Relaxed structures: Pd(111) on HfSiO4(101) (zircon structure)

The metal film is strained to fit the substrate, and the learned potential PET-MAD placed it. DFT then relaxed the substrate's upper half and the film's two nearest planes, with the rest of the film rigid.

The substrate's slab alone (12 Hf, 48 O and 12 Si atoms), relaxed in r2SCAN+rVV10:
72
Lattice="5.5184 0 0 0.684 15.8336 0 0 0 27.4978" pbc="T T F"
O 4.933 0.012 5.5
O 1.772 3.197 5.501
O 3.321 5.29 5.5
O 5.679 8.475 5.501
O 1.71 10.568 5.5
O 4.067 13.753 5.501
Hf 0.787 1.461 5.626
Hf 4.694 6.739 5.626
Hf 3.083 12.017 5.626
O 4.683 2.662 5.895
O 3.071 7.94 5.895
O 1.46 13.218 5.895
Si 2.073 4.594 6.246
Si 0.461 9.872 6.246
Si 4.369 15.15 6.246
O 2.343 0.309 6.289
O 0.731 5.587 6.289
O 4.638 10.865 6.289
Si 4.738 2.62 7.476
Si 3.127 7.898 7.476
Si 1.516 13.176 7.476
O 0.556 1.631 7.64
O 4.463 6.909 7.64
O 2.851 12.187 7.64
O 2.191 4.507 7.919
O 0.579 9.785 7.919
O 4.486 15.063 7.919
O 3.47 2.039 8.279
O 4.924 4.003 8.279
O 1.858 7.317 8.279
O 3.313 9.281 8.279
O 5.765 12.595 8.279
O 1.701 14.559 8.279
Hf 2.064 0.515 8.593
Hf 0.452 5.793 8.593
Hf 4.359 11.071 8.593
Hf 3.125 3.814 9.654
Hf 1.514 9.092 9.654
Hf 5.421 14.37 9.654
O 0.3 0.299 9.977
O 1.755 2.265 9.977
O 4.207 5.577 9.977
O 5.662 7.543 9.977
O 2.595 10.855 9.977
O 4.05 12.821 9.977
O 1.421 5.075 10.364
O 5.328 10.353 10.364
O 3.717 15.631 10.364
O 4.656 2.681 10.62
O 3.045 7.959 10.62
O 1.433 13.237 10.62
Si 0.475 1.691 10.771
Si 4.382 6.969 10.771
Si 2.771 12.246 10.771
O 2.875 3.999 11.986
Si 1.54 4.987 12.047
O 1.264 9.276 11.986
Si 5.446 10.265 12.047
O 5.171 14.554 11.986
Si 3.835 15.543 12.047
O 0.538 1.644 12.353
O 4.445 6.921 12.353
O 2.834 12.199 12.353
Hf 4.435 2.844 12.629
Hf 2.824 8.122 12.629
Hf 1.212 13.4 12.629
O 3.449 1.109 12.782
O 0.287 4.293 12.782
O 1.838 6.387 12.782
O 4.194 9.571 12.782
O 5.745 11.665 12.782
O 2.583 14.849 12.782

The strained film alone (56 Pd atoms), relaxed in r2SCAN+rVV10:
56
Lattice="5.5184 0 0 0.684 15.8336 0 0 0 27.4978" pbc="T T F"
Pd 0.296 1.603 14.877
Pd 3.055 1.603 14.877
Pd 1.576 3.865 14.877
Pd 4.336 3.865 14.877
Pd 2.857 6.127 14.877
Pd 5.616 6.127 14.877
Pd 1.378 8.389 14.877
Pd 4.137 8.389 14.877
Pd 2.658 10.651 14.877
Pd 5.417 10.651 14.877
Pd 1.179 12.913 14.877
Pd 3.938 12.913 14.877
Pd 2.459 15.175 14.877
Pd 5.218 15.175 14.877
Pd 1.634 0.939 17.2
Pd 4.393 0.939 17.2
Pd 0.155 3.201 17.2
Pd 2.914 3.201 17.2
Pd 1.435 5.463 17.2
Pd 4.195 5.463 17.2
Pd 2.716 7.725 17.2
Pd 5.475 7.725 17.2
Pd 1.237 9.987 17.2
Pd 3.996 9.987 17.2
Pd 2.517 12.249 17.2
Pd 5.276 12.249 17.2
Pd 1.038 14.511 17.2
Pd 3.797 14.511 17.2
Pd 0.237 0.262 19.497
Pd 2.997 0.262 19.497
Pd 1.518 2.524 19.497
Pd 4.277 2.524 19.497
Pd 2.798 4.786 19.497
Pd 5.557 4.786 19.497
Pd 1.319 7.048 19.497
Pd 4.078 7.048 19.497
Pd 2.599 9.309 19.497
Pd 5.358 9.309 19.497
Pd 1.12 11.571 19.497
Pd 3.879 11.571 19.497
Pd 2.4 13.833 19.497
Pd 5.16 13.833 19.497
Pd 0.171 1.77 21.744
Pd 2.93 1.77 21.744
Pd 1.451 4.032 21.744
Pd 4.211 4.032 21.744
Pd 2.732 6.294 21.744
Pd 5.491 6.294 21.744
Pd 1.253 8.556 21.744
Pd 4.012 8.556 21.744
Pd 2.533 10.818 21.744
Pd 5.292 10.818 21.744
Pd 1.054 13.079 21.744
Pd 3.813 13.079 21.744
Pd 2.334 15.341 21.744
Pd 5.093 15.341 21.744
